Relaxed crystal structures

Co3TeO5 (I4/mmm), relaxed in r2SCAN+U+rVV10:
{"group": "I4/mmm", "cell": {"a": 6.165, "c": 10.524}, "sites": [["Co", "4c", 0, 0.5, 0], ["Co", "8f", 0.25, 0.25, 0.25], ["Te", "2a", 0, 0, 0], ["Te", "2b", 0, 0, 0.5], ["O", "4e", 0, 0, 0.1992], ["O", "16n", 0, 0.2906, 0.3795]]}

Co3TeO5 (P-1), relaxed in r2SCAN+U+rVV10:
{"group": "P-1", "cell": {"a": 6.124, "b": 5.617, "c": 6.848, "alpha": 86.45, "beta": 76.17, "gamma": 111.44}, "sites": [["Co", "1a", 0, 0, 0], ["Co", "1d", 0.5, 0, 0], ["Co", "2i", 0.7805, 0.4314, 0.2024], ["Co", "2i", 0.3111, 0.4393, 0.1899], ["Te", "2i", 0.1372, 0.8336, 0.4232], ["O", "2i", 0.1569, 0.7195, 0.1125], ["O", "2i", 0.6713, 0.6949, 0.0793], ["O", "2i", 0.4318, 0.1311, 0.2789], ["O", "2i", 0.9235, 0.1783, 0.2711], ["O", "2i", 0.2625, 0.5772, 0.4645]]}

Co3TeO5 (P-1), relaxed in r2SCAN+U+rVV10:
{"group": "P-1", "cell": {"a": 6.022, "b": 5.243, "c": 26.35, "alpha": 90.98, "beta": 88.69, "gamma": 90.57}, "sites": [["Co", "1c", 0, 0.5, 0], ["Co", "1d", 0.5, 0, 0], ["Co", "2i", -0.0067, 0.5113, 0.1415], ["Co", "2i", 0.4685, 0.0283, 0.1453], ["Co", "2i", 0.5204, 0.1507, 0.3168], ["Co", "2i", 0.7859, 0.6506, 0.3176], ["Co", "2i", 0.2661, 0.6515, 0.3249], ["Co", "2i", 1.0065, 0.8361, 0.4072], ["Co", "2i", 0.51, 0.822, 0.409], ["Co", "2i", 0.2552, 0.3186, 0.4061], ["Co", "2i", 0.7663, 0.3176, 0.4058], ["Co", "1g", 0, 0.5, 0.5], ["Co", "1h", 0.5, 0.5, 0.5], ["Co", "2i", 0.2512, -0.0005, 0.5], ["Te", "2i", -0.0212, 0.9875, 0.0711], ["Te", "2i", 0.4837, 0.5258, 0.072], ["Te", "2i", 0.968, 0.106, 0.2315], ["Te", "2i", 0.4952, 0.5366, 0.2115], ["O", "2i", 0.1789, 0.8629, 0.018], ["O", "2i", 0.6801, 0.6401, 0.018], ["O", "2i", 0.0475, 0.3432, 0.0709], ["O", "2i", 0.5431, 0.169, 0.0731], ["O", "2i", 0.1608, 0.8633, 0.1237], ["O", "2i", 0.6789, 0.6523, 0.1243], ["O", "2i", 0.8137, 0.1767, 0.1694], ["O", "2i", 0.2953, 0.3827, 0.162], ["O", "2i", 0.8654, 0.7754, 0.247], ["O", "2i", 0.7683, 0.2848, 0.2754], ["O", "2i", 0.3981, 0.8756, 0.2127], ["O", "2i", 0.3187, 0.4253, 0.2682], ["O", "2i", 1.0145, 0.507, 0.364], ["O", "2i", 0.5236, 0.484, 0.3607], ["O", "2i", 0.2776, 0.987, 0.3583], ["O", "2i", 0.7479, 0.9666, 0.3615], ["O", "2i", 1.0037, 0.161, 0.4532], ["O", "2i", 0.5037, 0.165, 0.4533], ["O", "2i", 0.2534, 0.6657, 0.4534], ["O", "2i", 0.7562, 0.6608, 0.455]]}

Co3TeO5 (P1), relaxed in r2SCAN+U+rVV10:
{"group": "P1", "cell": {"a": 5.185, "b": 5.183, "c": 28.776, "alpha": 88.1, "beta": 93.41, "gamma": 119.95}, "sites": [["Co", "1a", 0.333, 0.667, 0], ["Co", "1a", 0.6664, 0.3338, 0.001], ["Co", "1a", 0.7366, 0.3284, 0.2193], ["Co", "1a", 0.0701, -0.0049, 0.2199], ["Co", "1a", 0.1391, -0.011, 0.4373], ["Co", "1a", 0.4724, 0.6558, 0.4376], ["Co", "1a", 0.509, -0.0023, 0.5191], ["Co", "1a", 0.1496, 0.3201, 0.5189], ["Co", "1a", 0.8316, 0.6382, 0.5189], ["Co", "1a", 0.858, -0.0182, 0.6054], ["Co", "1a", 0.1938, 0.6526, 0.6055], ["Co", "1a", 0.523, 0.317, 0.6054], ["Co", "1a", 0.2203, -0.0168, 0.6909], ["Co", "1a", 0.5517, 0.6463, 0.6909], ["Co", "1a", 0.8836, 0.3147, 0.6911], ["Co", "1a", 0.5799, -0.027, 0.7767], ["Co", "1a", 0.2397, 0.3134, 0.7767], ["Co", "1a", 0.919, 0.6523, 0.7764], ["Te", "1a", 0.0214, -0.0014, 0.0688], ["Te", "1a", 0.9769, 0.0031, 0.931], ["Te", "1a", 0.3815, 0.6634, 0.151], ["Te", "1a", 0.4252, 0.6601, 0.288], ["Te", "1a", 0.7851, 0.3246, 0.3706], ["Te", "1a", 0.6043, 0.3088, 0.8618], ["O", "1a", 0.3154, 0.0018, 0.9595], ["O", "1a", 0.986, 0.3315, 0.9593], ["O", "1a", 0.6581, 0.671, 0.9592], ["O", "1a", 0.6851, -0.0017, 0.0399], ["O", "1a", 0.0131, 0.6726, 0.0401], ["O", "1a", 0.3386, 0.3266, 0.04], ["O", "1a", 0.7206, 0.6637, 0.1784], ["O", "1a", 0.3894, 0.9923, 0.1784], ["O", "1a", 0.0609, 0.3325, 0.1784], ["O", "1a", 0.0891, 0.6603, 0.2591], ["O", "1a", 0.4164, 0.3343, 0.2591], ["O", "1a", 0.7422, 0.9875, 0.2591], ["O", "1a", 0.1221, 0.3246, 0.3982], ["O", "1a", 0.7931, 0.6516, 0.3982], ["O", "1a", 0.4669, -0.0038, 0.3983], ["O", "1a", 0.8194, -0.0363, 0.4826], ["O", "1a", 0.171, 0.6723, 0.4821], ["O", "1a", 0.4624, 0.3202, 0.4825], ["O", "1a", 0.1793, -0.0148, 0.5667], ["O", "1a", 0.5126, 0.6509, 0.5666], ["O", "1a", 0.8466, 0.3195, 0.5657], ["O", "1a", 0.5409, -0.0179, 0.6517], ["O", "1a", 0.2031, 0.3157, 0.6517], ["O", "1a", 0.8742, 0.6495, 0.6518], ["O", "1a", 0.901, -0.0192, 0.7381], ["O", "1a", 0.2345, 0.6477, 0.7379], ["O", "1a", 0.5648, 0.3128, 0.736], ["O", "1a", 0.8959, 0.3155, 0.8217], ["O", "1a", 0.5953, 0.6131, 0.8221], ["O", "1a", 0.2938, 0.0089, 0.8226]]}

Co11O9(TeO3)2 (P-1), relaxed in r2SCAN+U+rVV10:
{"group": "P-1", "cell": {"a": 6.031, "b": 7.933, "c": 13.976, "alpha": 103.47, "beta": 90.1, "gamma": 79.04}, "sites": [["Co", "2i", 0.2083, 0.1465, 0.0937], ["Co", "2i", 0.7179, 0.1456, 0.0922], ["Co", "2i", 0.38, 0.4814, 0.0912], ["Co", "2i", 0.8794, 0.4846, 0.0888], ["Co", "2i", 0.5464, 0.8113, 0.0861], ["Co", "2i", 0.0449, 0.8233, 0.0929], ["Co", "2i", 0.4727, 0.1035, 0.2667], ["Co", "2i", 0.1334, 0.442, 0.2709], ["Co", "2i", 0.6512, 0.426, 0.2629], ["Co", "2i", 0.301, 0.7868, 0.2644], ["Co", "2i", 0.8073, 0.7874, 0.2641], ["Te", "2i", 0.959, 0.1721, 0.4113], ["Te", "2i", 0.5686, 0.7276, 0.4431], ["O", "1a", 0, 0, 0], ["O", "1d", 0.5, 0, 0], ["O", "2i", 0.1657, 0.3345, 0.0008], ["O", "2i", 0.6681, 0.3343, -0.0006], ["O", "2i", 0.421, 0.2988, 0.184], ["O", "2i", 0.926, 0.3095, 0.1755], ["O", "2i", 0.5903, 0.6297, 0.1842], ["O", "2i", 0.0948, 0.6301, 0.188], ["O", "2i", 0.7473, 0.9566, 0.1765], ["O", "2i", 0.2742, 0.9566, 0.1769], ["O", "2i", 0.184, 0.2548, 0.3517], ["O", "2i", 0.6896, 0.2506, 0.3529], ["O", "2i", 0.0195, 0.9296, 0.3543], ["O", "2i", 0.523, 0.9125, 0.3758], ["O", "2i", 0.3749, 0.6009, 0.3623], ["O", "2i", 0.8296, 0.6039, 0.3638]]}

Co3TeO5 (P-1), relaxed in r2SCAN+U+rVV10:
{"group": "P-1", "cell": {"a": 6.691, "b": 5.921, "c": 23.878, "alpha": 86.41, "beta": 85.23, "gamma": 63.36}, "sites": [["Co", "1a", 0, 0, 0], ["Co", "1c", 0, 0.5, 0], ["Co", "2i", 0.4995, 0.2509, -0.0023], ["Co", "2i", 0.2359, 0.124, 0.0932], ["Co", "2i", 0.2356, 0.5956, 0.0932], ["Co", "2i", 0.7276, 0.8574, 0.0906], ["Co", "2i", 0.7278, 0.3705, 0.0905], ["Co", "2i", 0.4694, 0.7196, 0.1867], ["Co", "2i", 0.3998, 0.2126, 0.357], ["Co", "2i", 0.1446, 0.0863, 0.4495], ["Co", "2i", 0.14, 0.5674, 0.4542], ["Co", "2i", 0.6301, 0.8074, 0.4522], ["Co", "2i", 0.6325, 0.3355, 0.4506], ["Te", "2i", 0.2217, 0.332, 0.2339], ["Te", "2i", 0.8808, 0.0114, 0.1934], ["Te", "2i", -0.0128, 0.9179, 0.3502], ["Te", "2i", 0.6559, 0.5965, 0.31], ["O", "2i", 0.2421, 0.1198, 0.0006], ["O", "2i", 0.2429, 0.6383, 0.0006], ["O", "2i", 0.9826, 0.9813, 0.1128], ["O", "2i", 0.9827, 0.4888, 0.0859], ["O", "2i", 0.4691, 0.743, 0.0925], ["O", "2i", 0.4935, 0.233, 0.0828], ["O", "2i", 0.2406, 0.0947, 0.1815], ["O", "2i", 0.2416, 0.5757, 0.1813], ["O", "2i", 0.7117, 0.8457, 0.1768], ["O", "2i", 0.7113, 0.3564, 0.1767], ["O", "2i", 0.4925, 0.1865, 0.2682], ["O", "2i", 0.3869, 0.738, 0.2755], ["O", "2i", 0.1531, 0.0929, 0.3642], ["O", "2i", 0.1623, 0.5742, 0.3683], ["O", "2i", 0.6303, 0.8348, 0.363], ["O", "2i", 0.6311, 0.3558, 0.3627], ["O", "2i", 0.8859, 0.9533, 0.4298], ["O", "2i", 0.8876, 0.4425, 0.4597], ["O", "2i", 0.3624, 0.7185, 0.4644], ["O", "2i", 0.3977, 0.186, 0.4532]]}

Co5TeO8 (R-3m), relaxed in r2SCAN+U+rVV10:
{"group": "R-3m", "cell": {"a": 5.927, "c": 15.367}, "sites": [["Te", "3a", 0, 0, 0], ["Co", "9d", 0.5, 0, 0.5], ["Co", "6c", 0, 0, 0.359], ["O", "6c", 0, 0, 0.2343], ["O", "18h", 0.1513, 0.8487, 0.0758]]}

Co3TeO5 (P-1), relaxed in r2SCAN+U+rVV10:
{"group": "P-1", "cell": {"a": 8.232, "b": 6.232, "c": 9.227, "alpha": 88.21, "beta": 80.62, "gamma": 73.38}, "sites": [["Co", "2i", 0.314, 0.1656, 0.3212], ["Co", "2i", 0.5609, 0.8482, 0.1162], ["Co", "2i", 0.5506, 0.3537, 0.1447], ["Co", "1b", 0, 0, 0.5], ["Co", "1g", 0, 0.5, 0.5], ["Co", "2i", 0.6658, 0.0527, 0.3891], ["Co", "2i", 0.614, 0.5871, 0.4105], ["Te", "2i", 0.1479, 0.7188, 0.1602], ["Te", "2i", 0.924, 0.2886, 0.1922], ["O", "2i", 0.1239, 0.9647, 0.2841], ["O", "2i", 0.1384, 0.4927, 0.2959], ["O", "2i", 0.7957, 0.0851, 0.172], ["O", "2i", 0.7296, 0.5328, 0.1599], ["O", "2i", 0.3848, 0.6534, 0.098], ["O", "2i", 0.4104, 0.161, 0.1051], ["O", "2i", 0.8356, 0.819, 0.479], ["O", "2i", 0.8523, 0.3247, 0.3996], ["O", "2i", 0.5085, 0.8858, 0.3423], ["O", "2i", 0.4939, 0.3515, 0.3749]]}

Co3TeO5 (P-1), relaxed in r2SCAN+U+rVV10:
{"group": "P-1", "cell": {"a": 6.717, "b": 5.928, "c": 23.596, "alpha": 86.59, "beta": 84.08, "gamma": 63.81}, "sites": [["Co", "2i", 0.2641, 0.8761, 0.0031], ["Co", "2i", 0.2646, 0.358, 0.0033], ["Co", "2i", 0.4907, 0.4809, 0.0955], ["Co", "2i", 0.4433, 0.9585, 0.2661], ["Co", "2i", 0.1742, 0.8279, 0.3633], ["Co", "2i", 0.1739, 0.3128, 0.3631], ["Co", "2i", 0.6669, 0.5593, 0.3594], ["Co", "2i", 0.6669, 0.09, 0.3595], ["Co", "2i", 0.8939, 0.6893, 0.456], ["Co", "2i", 0.8869, 0.1917, 0.4552], ["Co", "2i", 0.3939, 0.4373, 0.4555], ["Co", "2i", 0.3934, 0.9407, 0.453], ["Te", "2i", 0.2439, 0.0934, 0.1447], ["Te", "2i", 0.8912, 0.7789, 0.1023], ["Te", "2i", 0.6854, 0.3487, 0.2169], ["Te", "2i", 0.0365, 0.6642, 0.2589], ["O", "2i", 1.0056, 0.744, 0.022], ["O", "1e", 0.5, 0.5, 0], ["O", "1d", 0.5, 0, 0], ["O", "2i", 0.2545, 0.8563, 0.0927], ["O", "2i", 0.2554, 0.3437, 0.0923], ["O", "2i", 0.7385, 0.5965, 0.0829], ["O", "2i", 0.7341, 0.1232, 0.0839], ["O", "2i", 0.5197, 0.9444, 0.1747], ["O", "2i", 0.4128, 0.4938, 0.1855], ["O", "2i", 0.2005, 0.8343, 0.2765], ["O", "2i", 0.2007, 0.3215, 0.2764], ["O", "2i", 0.6709, 0.585, 0.2699], ["O", "2i", 0.6706, 0.1027, 0.2701], ["O", "2i", 0.9203, 0.7027, 0.3397], ["O", "2i", 0.9167, 0.1975, 0.368], ["O", "2i", 0.4074, 0.4521, 0.3702], ["O", "2i", 0.4379, 0.9386, 0.3619], ["O", "2i", 0.1374, 0.8157, 0.4534], ["O", "2i", 0.1362, 0.3199, 0.4527], ["O", "2i", 0.6447, 0.5712, 0.4546], ["O", "2i", 0.6457, 0.0551, 0.4549]]}

Co3TeO5 (P1), relaxed in r2SCAN+U+rVV10:
{"group": "P1", "cell": {"a": 6.715, "b": 5.935, "c": 23.674, "alpha": 86.62, "beta": 85.41, "gamma": 63.72}, "sites": [["Co", "1a", 0.255, 0.872, 0], ["Co", "1a", 0.2532, 0.3736, 0.0008], ["Co", "1a", 0.7223, 0.1383, -0.0001], ["Co", "1a", 0.7196, 0.6398, 0.0008], ["Co", "1a", 0.4832, 0.4833, 0.0983], ["Co", "1a", 0.5292, 0.0097, 0.9024], ["Co", "1a", 0.4243, 0.9674, 0.2671], ["Co", "1a", 0.5534, 0.5433, 0.7337], ["Co", "1a", 0.1643, 0.8331, 0.3643], ["Co", "1a", 0.1648, 0.3165, 0.3641], ["Co", "1a", 0.3412, 0.4299, 0.6366], ["Co", "1a", 0.3411, 0.9144, 0.6366], ["Co", "1a", 0.6563, 0.5644, 0.3609], ["Co", "1a", 0.6564, 0.0947, 0.361], ["Co", "1a", 0.8309, 0.1607, 0.6399], ["Co", "1a", 0.8315, 0.6916, 0.6401], ["Co", "1a", 0.89, 0.6888, 0.4573], ["Co", "1a", 0.8836, 0.1946, 0.4561], ["Co", "1a", 0.3898, 0.4409, 0.4561], ["Co", "1a", 0.39, 0.9403, 0.4536], ["Co", "1a", 0.1131, 0.3062, 0.5444], ["Co", "1a", 0.1116, 0.8087, 0.545], ["Co", "1a", 0.6155, 0.055, 0.5447], ["Co", "1a", 0.6133, 0.5581, 0.5473], ["Te", "1a", 0.2271, 0.1013, 0.1441], ["Te", "1a", 0.9018, 0.7741, 0.1025], ["Te", "1a", 0.6735, 0.3535, 0.2198], ["Te", "1a", 0.0135, 0.6749, 0.2611], ["Te", "1a", 0.2976, 0.6356, 0.8567], ["Te", "1a", 0.9505, 0.3005, 0.8982], ["Te", "1a", 0.7795, 0.9197, 0.7812], ["Te", "1a", 0.1401, 0.2483, 0.7398], ["O", "1a", 0.9998, 0.75, 0.0219], ["O", "1a", 0.009, 0.2517, 0.979], ["O", "1a", 0.4854, 0.5059, 0.0108], ["O", "1a", 0.4906, 0.0072, 0.9897], ["O", "1a", 0.2477, 0.8645, 0.0911], ["O", "1a", 0.2467, 0.3426, 0.0906], ["O", "1a", 0.2936, 0.3882, 0.9105], ["O", "1a", 0.2894, 0.8678, 0.9094], ["O", "1a", 0.7374, 0.6011, 0.0854], ["O", "1a", 0.728, 0.1181, 0.086], ["O", "1a", 0.775, 0.127, 0.9146], ["O", "1a", 0.7731, 0.6407, 0.9154], ["O", "1a", 0.4976, 0.9545, 0.1776], ["O", "1a", 0.4036, 0.4986, 0.1857], ["O", "1a", 0.5841, 0.5044, 0.8233], ["O", "1a", 0.493, 0.0534, 0.815], ["O", "1a", 0.1818, 0.8423, 0.2776], ["O", "1a", 0.1825, 0.3311, 0.2775], ["O", "1a", 0.3169, 0.4186, 0.7233], ["O", "1a", 0.3167, 0.9085, 0.7233], ["O", "1a", 0.6538, 0.5932, 0.2722], ["O", "1a", 0.6532, 0.1101, 0.2724], ["O", "1a", 0.785, 0.1704, 0.7284], ["O", "1a", 0.7852, 0.6872, 0.7286], ["O", "1a", 0.909, 0.7078, 0.3417], ["O", "1a", 0.9078, 0.202, 0.3692], ["O", "1a", 0.3983, 0.4566, 0.3712], ["O", "1a", 0.4272, 0.9434, 0.3631], ["O", "1a", 0.0738, 0.3004, 0.6593], ["O", "1a", 0.0875, 0.8008, 0.6317], ["O", "1a", 0.5756, 0.0563, 0.6295], ["O", "1a", 0.6013, 0.5416, 0.638], ["O", "1a", 0.1324, 0.8176, 0.4541], ["O", "1a", 0.135, 0.3201, 0.4534], ["O", "1a", 0.6415, 0.572, 0.4558], ["O", "1a", 0.643, 0.056, 0.4554], ["O", "1a", 0.3591, 0.4325, 0.5455], ["O", "1a", 0.3586, 0.9365, 0.5452], ["O", "1a", 0.8659, 0.1881, 0.5472], ["O", "1a", 0.868, 0.6706, 0.5482]]}

Co3TeO5 (P3121), relaxed in r2SCAN+U+rVV10:
{"group": "P3_121", "cell": {"a": 5.242, "c": 13.148}, "sites": [["Co", "3a", 0.2929, 0, "1/3"], ["Co", "6c", 0.0238, 0.3821, 0.9127], ["Te", "3b", 0.2833, 0, "5/6"], ["O", "3b", 0.9195, 0, "5/6"], ["O", "6c", -0.0033, 0.5668, 0.5572], ["O", "6c", 0.1193, 0.7771, 0.9737]]}

Mg3TeO5 (P3121), no spin, relaxed in r2SCAN+U+rVV10:
{"group": "P3_121", "cell": {"a": 5.208, "c": 13.136}, "sites": [["Mg", "3a", 0.2847, 0, "1/3"], ["Mg", "6c", 0.0285, 0.376, 0.9104], ["Te", "3b", 0.2883, 0, "5/6"], ["O", "3b", 0.9209, 0, "5/6"], ["O", "6c", -0.013, 0.5573, 0.5581], ["O", "6c", 0.1275, 0.7759, 0.9729]]}

Mg3TeO5 (P-1), no spin, relaxed in r2SCAN+U+rVV10:
{"group": "P-1", "cell": {"a": 6.654, "b": 5.915, "c": 23.65, "alpha": 86.41, "beta": 86.42, "gamma": 63.62}, "sites": [["Mg", "1a", 0, 0, 0], ["Mg", "1c", 0, 0.5, 0], ["Mg", "2i", 0.5, 0.2737, 0], ["Mg", "2i", 0.241, 0.6052, 0.0968], ["Mg", "2i", 0.1473, 0.1095, 0.2672], ["Mg", "2i", 0.9025, 0.9673, 0.3648], ["Mg", "2i", 0.9028, 0.4479, 0.3648], ["Mg", "2i", 0.3884, 0.6985, 0.3627], ["Mg", "2i", 0.388, 0.2323, 0.3626], ["Mg", "2i", 0.6322, 0.8187, 0.4596], ["Mg", "2i", 0.6312, 0.3211, 0.4548], ["Mg", "2i", 0.1301, 0.5728, 0.4553], ["Mg", "2i", 0.1342, 0.0678, 0.454], ["Te", "2i", 0.9661, 0.2318, 0.1403], ["Te", "2i", 0.6559, 0.8966, 0.1015], ["Te", "2i", 0.4213, 0.4833, 0.2242], ["Te", "2i", 0.7361, 0.8159, 0.2642], ["O", "2i", 0.7397, 0.8751, 0.0203], ["O", "2i", 0.2399, 0.6279, 0.0086], ["O", "2i", 0.0084, 0.9853, 0.088], ["O", "2i", 0.0084, 0.4622, 0.088], ["O", "2i", 0.4775, 0.7389, 0.0867], ["O", "2i", 0.4775, 0.2402, 0.0867], ["O", "2i", 0.2234, 0.093, 0.181], ["O", "2i", 0.1641, 0.6221, 0.1834], ["O", "2i", 0.9108, 0.9797, 0.2776], ["O", "2i", 0.9111, 0.4707, 0.2777], ["O", "2i", 0.3828, 0.734, 0.2754], ["O", "2i", 0.3828, 0.2455, 0.2754], ["O", "2i", 0.6489, 0.8388, 0.347], ["O", "2i", 0.6443, 0.3355, 0.3701], ["O", "2i", 0.136, 0.5894, 0.3713], ["O", "2i", 0.1527, 0.0826, 0.3635], ["O", "2i", 0.8788, 0.945, 0.4556], ["O", "2i", 0.878, 0.4491, 0.4556], ["O", "2i", 0.3861, 0.6993, 0.4549], ["O", "2i", 0.3852, 0.1873, 0.4538]]}
